Relaxed surfaces of Ca32TaTi7N32 (P1)

Miller indices refer to the conventional cell with roughly a = 11.6 Å, b = 11.2 Å, c = 11.2 Å, alpha = 68.4°, beta = 83.7°, gamma = 117.7°. A slab's termination, or an adsorbate's site, needn't be the most stable one. Unless it was free, the lattice is the bulk crystal's, which may come from another functional.

A (1-10) slab (64 Ca, 64 N, 2 Ta and 14 Ti atoms), relaxed in r2SCAN with the first 76 atoms held:
144
Lattice="11.2587 0 0 5.4554 10.5313 0 0 0 33.706" pbc="T T F"
Ca 3.061 3.619 11.803
Ca 11.417 8.884 11.79
Ca 8.813 1.04 12.301
Ca 5.91 6.246 12.299
N 10.028 3.215 12.77
Ca 11.697 5.18 12.809
N 7.136 8.481 12.775
Ca 8.855 10.485 12.798
N 6.5 0.946 12.965
N 3.601 6.225 12.985
Ca 6.116 3.255 13.393
Ca 14.418 8.521 13.373
Ca 11.97 1.899 13.502
Ca 9.092 7.112 13.513
N 7.665 5.081 13.59
N 16.011 10.337 13.593
N 2.12 3.744 14.062
N 10.475 9.018 14.059
Ti 9.203 4.113 14.321
Ta 6.299 9.362 14.323
Ti 3.31 5.184 14.585
Ti 11.673 10.448 14.578
N 10.401 5.545 14.842
N 2.04 0.272 14.864
N 4.854 4.213 15.311
N 13.215 9.485 15.307
Ca 3.455 2.195 15.397
Ca 11.797 7.439 15.391
Ca 9.3 0.777 15.546
Ca 6.434 5.973 15.534
N 8.872 3.08 15.922
N 5.946 8.273 15.902
N 5.381 0.803 16.13
Ca 12.079 4.139 16.094
N 13.739 6.069 16.135
Ca 9.231 9.403 16.12
Ca 6.574 2.974 16.607
Ca 14.904 8.237 16.598
Ca 9.457 5.701 17.099
Ca 1.124 0.508 17.166
N 2.308 2.628 17.564
Ca 3.955 4.568 17.603
N 10.66 7.889 17.571
Ca 12.322 9.827 17.613
N 10.07 0.361 17.778
N 7.151 5.636 17.802
Ca 9.622 2.673 18.177
Ca 6.723 7.944 18.175
Ca 4.248 1.25 18.323
Ca 12.592 6.514 18.315
N 11.186 4.474 18.392
N 8.285 9.745 18.386
N 14.006 8.408 18.848
N 5.644 3.145 18.859
Ti 12.728 3.512 19.117
Ti 9.832 8.776 19.12
Ti 6.838 4.579 19.385
Ti 15.203 9.841 19.372
N 2.665 4.943 19.643
N 11.026 10.209 19.641
N 8.378 3.613 20.115
N 5.482 8.87 20.102
Ca 6.979 1.566 20.182
Ca 4.07 6.839 20.18
Ca 1.584 0.15 20.324
Ca 9.932 5.435 20.3
N 12.432 2.467 20.713
N 9.536 7.754 20.734
Ca 4.331 3.538 20.836
N 8.918 0.194 20.925
Ca 12.713 8.783 20.885
N 6.007 5.448 20.95
Ca 10.118 2.392 21.379
Ca 7.218 7.658 21.392
Ca 12.969 5.079 21.89
Ca 10.066 10.285 21.888
Ca 5.468 2.03 7.548
Ca 13.827 7.293 7.547
Ca 11.149 0.188 8.061
Ca 8.247 5.455 8.084
N 6.682 3.777 8.274
N 15.042 9.048 8.262
Ca 8.51 2.414 8.633
Ca 2.549 4.017 8.646
Ca 5.603 7.673 8.633
Ca 10.908 9.282 8.641
N 11.893 7.188 8.745
N 6.975 0.496 8.826
N 3.536 1.92 8.755
N 4.073 5.762 8.827
N 9.868 4.41 9.267
N 6.96 9.676 9.27
Ti 5.653 4.775 9.547
Ti 14.012 10.043 9.539
Ti 2.759 0.559 9.859
N 9.832 0.942 9.936
Ti 11.12 5.827 9.855
N 6.923 6.21 9.946
Ca 5.666 1.518 10.612
Ca 11.192 2.796 10.557
N 12.591 4.781 10.597
Ca 14.022 6.77 10.619
Ca 8.297 8.051 10.56
N 9.684 10.048 10.601
N 5.433 3.869 11.241
N 13.797 9.13 11.227
Ca 5.621 10.006 11.229
Ca 8.548 4.718 11.286
N 1.873 1.351 11.434
N 10.234 6.633 11.417
N 5.799 2.049 22.296
N 14.163 7.3 22.299
Ca 7.567 4.026 22.405
N 10.613 4.822 22.449
Ca 15.854 9.245 22.413
N 7.719 10.134 22.481
Ca 1.916 1.932 23.029
Ca 7.772 0.63 23.129
N 3.44 3.891 23.131
Ca 4.85 5.946 23.118
Ca 10.383 7.167 23.108
N 11.817 9.185 23.096
N 9.117 2.493 23.761
N 6.218 7.758 23.755
Ti 13.274 8.139 23.845
Ta 4.942 2.862 23.866
Ti 10.388 3.927 24.136
Ti 7.489 9.199 24.152
N 6.191 4.279 24.44
N 14.529 9.553 24.432
N 11.971 2.958 24.87
N 9.061 8.216 24.886
N 12.429 6.819 24.956
Ca 10.427 1.026 25.083
N 4.274 1.506 25.091
Ca 13.424 4.754 25.083
Ca 7.515 6.32 25.105
Ca 10.647 9.89 25.083
N 9.346 4.947 25.385
N 6.468 10.215 25.412
Ca 4.896 8.527 25.637
Ca 7.841 3.258 25.652
Ca 2.228 1.422 26.143
Ca 10.529 6.673 26.192

A (1-10) slab (64 Ca, 64 N, 2 Ta and 14 Ti atoms), relaxed in r2SCAN with the first 75 atoms held:
144
Lattice="11.2587 0 0 5.4554 10.5313 0 0 0 33.7013" pbc="T T F"
Ca 10.747 4.198 11.809
Ca 7.873 9.466 11.818
Ca 5.3 1.661 12.309
Ca 13.682 7 12.377
Ca 11.058 0.529 12.814
N 6.504 3.85 12.782
Ca 8.166 5.788 12.824
N 14.866 9.121 12.775
N 2.995 1.597 13.013
N 11.369 6.854 12.989
Ca 2.567 3.905 13.386
Ca 10.921 9.166 13.388
Ca 8.436 2.475 13.525
Ca 5.547 7.742 13.534
N 7.029 0.435 13.602
N 4.128 5.706 13.597
N 9.849 4.369 14.058
N 6.943 9.637 14.07
Ti 5.676 4.737 14.331
Ti 14.027 10.004 14.327
Ti 2.682 0.54 14.596
Ti 11.047 5.802 14.583
N 9.768 0.904 14.854
N 6.869 6.17 14.851
N 12.585 4.831 15.313
N 9.677 10.105 15.326
Ca 11.173 2.8 15.39
Ca 8.278 8.058 15.393
Ca 5.775 1.396 15.51
Ca 14.141 6.642 15.535
N 5.38 3.715 15.945
N 13.731 8.959 15.924
Ca 5.63 10.03 16.047
Ca 8.557 4.744 16.096
N 10.217 6.687 16.136
N 1.85 1.409 16.161
Ca 3.061 3.619 16.603
Ca 11.417 8.884 16.59
Ca 8.813 1.04 17.1
Ca 5.91 6.246 17.099
N 10.028 3.215 17.569
Ca 11.697 5.18 17.608
N 7.136 8.481 17.574
Ca 8.855 10.485 17.597
N 6.5 0.946 17.764
N 3.601 6.225 17.784
Ca 6.116 3.255 18.193
Ca 14.418 8.521 18.173
Ca 11.97 1.899 18.302
Ca 9.092 7.112 18.312
N 7.665 5.081 18.39
N 16.011 10.337 18.392
N 2.12 3.744 18.861
N 10.475 9.018 18.858
Ti 9.203 4.113 19.121
Ta 6.299 9.362 19.122
Ti 3.31 5.184 19.385
Ti 11.673 10.448 19.377
N 10.401 5.545 19.642
N 2.04 0.272 19.664
N 4.854 4.213 20.111
N 13.215 9.485 20.106
Ca 3.455 2.195 20.196
Ca 11.797 7.439 20.191
Ca 9.3 0.777 20.345
Ca 6.434 5.973 20.333
N 8.872 3.08 20.721
N 5.946 8.273 20.701
N 5.381 0.803 20.93
Ca 12.079 4.139 20.893
N 13.739 6.069 20.935
Ca 9.231 9.403 20.919
Ca 6.574 2.974 21.407
Ca 14.904 8.237 21.397
Ca 9.457 5.701 21.898
Ca 10.304 7.923 7.524
Ca 1.92 2.581 7.554
Ca 4.803 6.075 8.02
Ca 7.606 0.833 8.086
N 3.151 4.398 8.196
N 11.518 9.648 8.293
Ca 4.976 3.017 8.639
Ca 10.202 4.628 8.62
Ca 13.386 8.364 8.58
Ca 7.391 9.849 8.654
N 3.433 1.105 8.829
N 11.266 2.583 8.782
N 11.794 6.359 8.799
N 8.401 7.768 8.75
N 6.332 5.02 9.274
N 14.688 10.306 9.272
Ta 13.376 5.384 9.515
Ti 5.019 0.12 9.56
Ti 10.491 1.19 9.863
Ti 7.598 6.434 9.864
N 14.648 6.823 9.918
N 6.279 1.561 9.954
N 0.7 0.127 10.599
Ca 7.652 3.399 10.583
N 9.06 5.389 10.606
Ca 10.491 7.397 10.628
Ca 4.767 8.689 10.571
Ca 2.151 2.054 10.667
N 13.148 4.435 11.202
N 10.225 9.739 11.233
Ca 7.918 0.083 11.295
Ca 5.061 5.35 11.319
N 9.601 1.978 11.422
N 6.7 7.249 11.412
Ca 1.089 0.478 22.045
N 2.285 2.682 22.274
N 10.634 7.929 22.305
Ca 3.962 4.578 22.418
Ca 12.33 9.847 22.426
N 9.978 0.179 22.475
N 7.1 5.452 22.499
Ca 9.719 2.554 23.059
N 11.172 4.509 23.115
Ca 12.574 6.501 23.145
Ca 6.854 7.787 23.099
N 8.279 9.782 23.117
Ca 4.223 1.249 23.152
N 5.594 3.085 23.763
Ti 12.654 3.461 23.841
N 13.944 8.353 23.762
Ti 9.753 8.745 23.866
Ti 6.858 4.518 24.168
Ti 15.22 9.786 24.159
N 2.643 4.879 24.439
N 11.004 10.163 24.445
N 11.923 2.038 24.907
N 8.446 3.536 24.886
N 5.542 8.789 24.874
Ca 9.938 5.308 25.049
N 8.963 7.414 25
Ca 6.918 1.621 25.08
Ca 4.006 6.875 25.057
Ca 7.109 10.487 25.126
N 8.739 0.245 25.442
N 5.824 5.502 25.452
Ca 4.26 3.829 25.621
Ca 12.627 9.105 25.62
Ca 9.982 1.996 26.116
Ca 7.024 7.251 26.182

A (011) slab (64 Ca, 64 N, 2 Ta and 14 Ti atoms), relaxed in r2SCAN with the first 72 atoms held:
144
Lattice="11.6525 0 0 5.2207 10.832 0 0 0 32.2482" pbc="T T F"
Ca 4.469 0.367 12.057
Ca 7.07 5.788 12.064
Ca 15.231 9.176 12.245
N 2.572 1.916 12.285
Ca 12.604 3.738 12.298
N 5.176 7.326 12.285
N 8.207 0.018 12.614
N 10.824 5.435 12.614
Ca 7.032 2.19 12.81
Ca 9.613 7.597 12.819
Ca 0.743 0.554 13.19
Ca 3.363 5.979 13.213
N 10.726 2.405 13.365
N 13.345 7.819 13.368
Ti 9.853 4.132 13.724
N 7.923 4.228 13.693
N 10.537 9.624 13.67
Ti 12.467 9.551 13.719
N 5.007 2.34 14.109
Ti 3.075 2.422 14.085
Ti 5.68 7.845 14.085
N 7.609 7.772 14.125
N 2.198 4.155 14.439
N 4.805 9.573 14.441
Ca 9.563 0.594 14.607
Ca 12.169 6.007 14.621
Ca 8.519 9.802 14.942
Ca 5.898 4.361 14.993
N 2.111 1.125 15.191
N 4.713 6.54 15.187
N 10.356 4.643 15.522
N 12.964 10.062 15.521
Ca 11.956 2.806 15.566
Ca 14.578 8.229 15.557
Ca 5.864 0.78 15.731
Ca 8.442 6.153 15.703
Ca 3.148 5.168 16.544
Ca 5.762 10.595 16.517
Ca 8.726 3.139 16.75
Ca 11.385 8.565 16.719
N 10.338 1.305 16.79
N 12.939 6.73 16.792
N 6.926 4.811 17.118
N 9.528 10.228 17.106
Ca 3.102 1.594 17.325
Ca 5.687 6.935 17.318
Ca 11.12 5.356 17.702
Ca 13.735 10.78 17.698
N 6.825 1.78 17.853
N 9.433 7.192 17.863
N 6.611 8.988 18.091
Ti 5.957 3.513 18.219
N 4.028 3.616 18.151
Ta 8.557 8.92 18.211
Ti 10.838 1.816 18.593
Ti 13.439 7.244 18.594
N 1.119 1.733 18.666
N 3.713 7.175 18.666
N 12.543 8.966 18.948
N 9.96 3.543 18.951
Ca 5.706 -0.001 19.123
Ca 8.281 5.368 19.124
Ca 2.028 3.783 19.489
Ca 4.644 9.2 19.493
N 9.868 0.515 19.692
N 12.471 5.945 19.696
N 6.46 4.022 20.021
N 9.048 9.444 20.024
Ca 8.075 2.194 20.07
Ca 10.722 7.598 20.13
Ca 1.962 0.23 20.332
Ca 4.584 5.583 20.252
Ca 8.428 1.216 7.825
Ca 4.774 4.228 7.753
Ca 11.043 6.743 7.767
Ca 7.272 9.65 7.759
N 6.4 2.475 7.907
N 9.011 7.914 7.908
Ca 11.19 2.77 8.181
N 3.06 6.044 8.206
Ca 13.888 8.269 8.222
N 0.413 0.621 8.254
Ca 4.734 1.134 8.736
Ca 7.345 6.582 8.737
N 3.089 3.065 8.997
N 5.687 8.472 9.02
N 11.769 4.824 9.089
Ta 13.753 4.756 9.236
N 14.394 10.255 9.242
Ti 16.371 10.176 9.277
N 8.965 2.863 9.52
N 11.568 8.265 9.54
Ti 6.981 3.063 9.573
Ti 9.58 8.485 9.585
N 6.109 4.806 9.891
N 8.74 10.232 9.928
Ca 1.848 1.186 10.073
Ca 4.503 6.647 10.064
Ca 9.817 4.945 10.438
Ca 12.405 10.341 10.472
N 5.999 1.749 10.71
N 8.61 7.15 10.712
Ca 4.242 3.408 11.123
N 2.565 5.264 11.071
Ca 6.821 8.846 11.096
N 5.217 10.676 11.091
Ca 9.769 1.358 11.209
Ca 12.363 6.842 11.292
Ca 10.922 4.58 21.094
Ca 13.537 10.003 21.095
N 6.425 0.673 21.222
Ca 4.839 2.533 21.237
N 9.04 6.111 21.215
Ca 7.422 7.927 21.282
N 3.042 4.212 21.595
N 5.657 9.637 21.6
Ca 13.524 6.439 21.842
Ca 10.882 1.03 21.853
Ca 7.18 4.751 22.249
Ca 9.791 10.176 22.277
N 2.925 1.143 22.417
N 5.532 6.567 22.408
Ti 2.07 2.894 22.745
Ti 4.676 8.309 22.747
N 11.733 3.088 22.782
N 14.341 8.508 22.79
Ti 6.93 1.183 23.042
N 11.515 6.533 23.047
Ti 9.543 6.603 23.036
N 8.9 1.103 23.08
N 5.98 2.892 23.301
N 8.581 8.31 23.302
Ca 4.318 4.804 23.58
Ca 6.924 10.221 23.604
Ca 9.366 3.126 24.087
N 8.639 5.33 24.069
Ca 12.007 8.544 24.067
N 11.24 10.746 24.076
N 2.629 3.493 24.41
Ca 12.196 4.703 24.444
N 5.241 8.899 24.415
Ca 14.814 10.115 24.464
Ca 4.378 1.734 24.554
Ca 6.986 7.136 24.557

A (1-11) slab (64 Ca, 64 N, 2 Ta and 14 Ti atoms), relaxed in r2SCAN with the first 54 atoms held:
144
Lattice="11.8604 0 0 1.1837 15.2279 0 0 0 27.8066" pbc="T T F"
N 3.231 2.786 11.588
Ti 5.055 2.141 11.741
N 10.302 3.612 11.671
Ca 7.983 4.182 11.857
Ca 3.716 5.231 11.981
Ca 10.595 6.057 11.988
N 4.372 7.728 12.096
N 9.092 0.573 12.196
N 8.367 12.874 12.218
N 1.231 5.711 12.316
Ca 6.848 7.381 12.429
Ca 1.918 8.153 12.427
Ca 9.447 9.225 12.542
N 7.157 9.826 12.742
Ta 12.394 11.292 12.658
N 2.364 10.64 12.827
Ca 4.722 10.016 13.006
Ca 3.196 12.996 12.983
N 5.484 12.331 13.164
N 12.548 13.167 13.238
Ti 7.309 11.695 13.323
Ca 10.203 13.755 13.432
Ca 5.985 14.793 13.547
Ca 11.659 0.396 13.566
N 5.458 2.052 13.667
N 9.478 7.182 13.805
N 11.264 10.152 13.767
N 2.289 0.039 13.881
Ca 7.961 1.723 13.985
Ca 2.969 2.528 14.002
Ca 10.578 3.619 14.132
Ti 1.638 5.624 14.24
N 8.245 4.156 14.33
N 3.46 4.985 14.392
Ca 5.784 4.347 14.571
Ca 4.247 7.289 14.563
N 6.572 6.665 14.748
N 1.787 7.5 14.815
Ti 8.395 6.023 14.903
Ca 11.33 8.067 15.002
Ca 7.059 9.13 15.128
Ca 2.151 9.907 15.195
N 7.713 11.608 15.247
N 10.512 1.539 15.347
N 0.595 4.447 15.363
N 4.579 9.598 15.457
Ca 10.174 11.288 15.583
Ca 5.236 12.09 15.584
Ca 12.833 13.15 15.738
Ti 3.89 15.18 15.808
N 10.506 13.712 15.886
N 5.713 14.537 15.958
Ca 5.318 1.61 16.11
Ca 8.037 13.905 16.152
Ca 2.917 9.302 7.888
Ca 5.145 11.366 7.979
N 2.831 11.682 8.077
Ti 8.235 13.293 8.068
Ca 10.75 15.033 8.146
Ca 12.218 12.107 8.212
N 9.952 12.797 8.4
N 8.25 15.145 8.436
N 12.897 14.215 8.635
N 2.553 0.173 8.664
Ca 4.77 0.344 8.819
Ca 0.508 1.426 8.777
Ti 2.87 13.719 8.795
Ca 7.553 2.218 8.851
N 6.998 12.259 9.068
N 9.791 1.897 9.187
N 1.002 3.811 9.212
Ca 10.59 4.221 9.188
N 4.829 9.35 9.222
Ca 3.243 3.57 9.254
Ca 6.123 5.408 9.411
Ti 9.098 7.36 9.616
N 3.894 5.987 9.666
Ca 1.353 6.128 9.673
N 10.837 6.751 9.746
Ca 11.618 9.037 9.829
N 2.096 8.473 9.943
N 9.198 9.167 10.141
Ti 3.97 7.844 10.205
Ca 6.924 9.859 10.208
Ca 2.696 10.952 10.382
Ca 9.507 11.646 10.364
N 6.165 3.24 10.493
N 7.935 6.281 10.638
N 11.959 11.298 10.727
N 3.173 13.306 10.67
Ca 5.781 13.115 10.933
Ca 12.57 13.996 10.908
Ca 8.468 14.92 10.965
Ti 10.182 1.767 11.104
N 4.955 0.265 11.192
Ca 2.438 0.488 11.201
N 0.103 1.108 11.303
Ca 0.89 3.429 11.481
N 7.642 0.985 16.248
N 2.853 1.839 16.323
Ti 9.427 0.353 16.451
Ca 0.52 2.381 16.514
Ca 8.254 3.441 16.614
Ca 3.17 4.256 16.653
N 8.811 5.915 16.79
N 5.756 3.983 16.887
N 1.042 11.075 16.868
Ca 11.181 5.63 17.091
Ca 6.256 6.43 17.14
N 2.791 14.15 17.147
Ca 2.022 7.45 17.318
N 11.566 8.004 17.412
Ti 4.991 9.453 17.365
N 6.826 8.882 17.487
Ca 9.122 8.222 17.633
Ca 7.568 11.175 17.79
N 9.907 10.623 17.915
N 5.024 11.372 17.912
Ti 11.725 9.912 17.995
N 4.139 7.948 18.223
Ca 2.763 11.795 18.214
Ca 10.228 13.098 18.32
Ca 5.66 13.694 18.319
N 9.817 0.266 18.383
N 7.943 13.513 18.401
N 2.039 5.209 18.549
Ca 3.014 1.726 18.675
Ca 1.37 15.225 18.683
Ca 7.253 0.681 18.776
Ta 6.083 3.656 18.793
N 7.949 3.176 18.915
N 0.697 2.294 18.985
N 5.189 1.942 19.085
Ca 10.091 2.46 19.369
N 10.982 4.823 19.373
Ti 0.816 4.132 19.474
Ca 8.639 5.476 19.478
N 6.067 5.559 19.506
Ca 3.857 6.2 19.65
Ca 6.64 7.998 19.729
Ca 11.382 7.4 19.832
N 11.936 9.677 19.813
N 8.968 7.867 19.92
Ca 9.78 10.016 20.281

A (111) slab (64 Ca, 64 N, 2 Ta and 14 Ti atoms), relaxed in r2SCAN with the first 52 atoms held:
144
Lattice="12.5976 0 0 -0.3982 15.2686 0 0 0 26.8206" pbc="T T F"
Ca 0.974 12.745 11.345
Ta 9.199 12.134 11.529
N 8.57 13.999 11.523
Ca 8.574 1.193 11.62
Ca 10.949 14.831 11.652
Ca 6.065 13.939 11.751
N 10.866 1.983 11.937
N 4.933 11.829 11.869
N 0.722 15.111 11.946
Ca 5.512 3.129 12.12
N 6.66 5.246 12.057
Ca 3.413 0.637 12.22
Ca 0.668 2.326 12.232
N 3.033 3.089 12.332
Ti 2.404 4.949 12.325
Ca 10.622 4.348 12.533
N 0.472 4.843 12.69
N 9.658 6.634 12.665
Ca 12.102 7.134 12.813
Ti 7.727 6.529 13.032
N 7.103 8.395 13.022
Ca 4.626 8.324 13.223
Ca 9.471 9.117 13.158
Ca 6.656 10.812 13.19
N 3.452 6.235 13.314
N 11.865 9.499 13.421
N 9 11.621 13.4
N 4.799 14.929 13.497
Ca 3.635 12.82 13.613
Ca 1.568 10.312 13.732
Ca 11.442 11.96 13.779
N 1.158 12.749 13.818
Ti 0.536 14.607 13.81
Ca 8.766 14.029 14.044
N 8.205 1.021 14.121
N 11.194 14.485 14.16
Ca 10.642 1.53 14.302
Ti 6.27 0.917 14.499
N 5.65 2.774 14.493
Ca 5.269 5.215 14.523
Ca 8.006 3.551 14.604
Ca 3.19 2.672 14.665
N 1.976 0.605 14.825
N 10.406 3.891 14.902
N 7.545 6.028 14.894
Ca 2.171 7.222 15.047
N 3.355 9.299 14.99
Ca 0.082 4.704 15.159
Ca 9.942 6.355 15.187
N 12.31 7.138 15.295
Ti 11.687 8.995 15.282
Ca 7.298 8.38 15.496
Ca 5.701 4.108 7.354
N 5.892 1.924 7.728
N 7.911 4.802 7.842
Ca 10.41 5.034 7.767
Ca 2.16 6.143 8.026
N 12.33 6.303 8.025
Ti 7.28 6.571 7.991
Ca 8.111 2.292 8.214
N 5.432 6.46 8.313
Ca 4.297 8.717 8.442
N 1.94 8.303 8.533
Ca 9.438 9.67 8.596
N 11.77 9.936 8.646
Ca 1.728 10.756 8.605
Ti 0.013 8.075 8.698
Ca 11.63 12.317 8.786
N 4.047 11.069 9.037
Ca 3.525 13.642 8.971
N 8.346 7.663 9.088
N 1.12 13.128 9.05
Ca 8.242 14.478 9.175
Ti 5.63 0.994 9.318
N 9.879 1.127 9.259
N 5.92 14.317 9.39
Ca 1.355 0.244 9.529
Ca 6.15 11.929 9.481
N 3.738 0.752 9.866
N 0.407 2.505 9.87
Ca 2.804 2.982 9.903
N 10.378 4.325 10.024
Ti 11.052 2.434 10.071
Ca 0.168 5.06 10.116
Ca 7.928 4.386 10.296
Ca 10.124 6.774 10.342
N 8.218 10.904 10.321
N 6.825 2.164 10.434
N 2.585 5.389 10.378
N 12.364 7.664 10.582
Ca 4.847 6.216 10.682
Ca 6.957 8.761 10.672
N 4.525 8.696 10.849
Ca 2.164 7.926 10.869
Ti 3.845 10.558 10.875
Ca 12.147 9.957 11.063
N 11.122 12.264 11.226
N 1.962 10.441 11.342
N 6.321 10.699 15.536
N 9.766 8.863 15.605
Ca 8.755 11.159 15.792
Ti 4.43 10.583 15.979
N 3.752 12.442 15.995
Ca 6.11 13.211 15.982
Ca 1.312 12.424 16.177
N 8.515 13.467 16.249
Ca 3.423 14.92 16.158
N 1.898 3.751 16.324
N 0.085 10.285 16.399
N 6.092 0.476 16.451
Ca 10.756 14.371 16.48
Ca 0.747 1.524 16.57
Ca 8.51 0.806 16.725
N 10.895 1.546 16.821
Ti 10.222 3.437 16.765
Ca 5.901 2.856 16.902
N 8.266 3.362 16.965
N 4.919 5.076 16.982
Ca 7.312 5.624 17.297
Ca 2.079 9.244 17.3
N 2.339 6.798 17.449
Ta 3.01 4.892 17.505
N 11.397 4.731 17.602
Ca -0.041 6.694 17.598
N 7.129 7.998 17.789
N 4.218 10.063 17.814
N -0.095 13.509 17.772
Ca 4.772 7.617 17.853
Ca 9.252 8.818 18.009
Ti 8.265 13.059 18.138
Ca 6.564 10.403 18.238
N 9.096 11.201 18.186
Ca 11.454 11.441 18.177
N 6.335 12.835 18.31
Ca 3.967 12.425 18.411
N 2.832 14.701 18.516
Ca 0.449 3.573 18.768
N 8.529 14.833 18.809
Ca 6.118 14.994 18.826
Ti 0.985 14.584 18.859
N 0.76 1.103 19.023
Ca 10.867 0.773 19.075
N 2.701 3.964 19.151
Ca 2.962 1.748 19.508
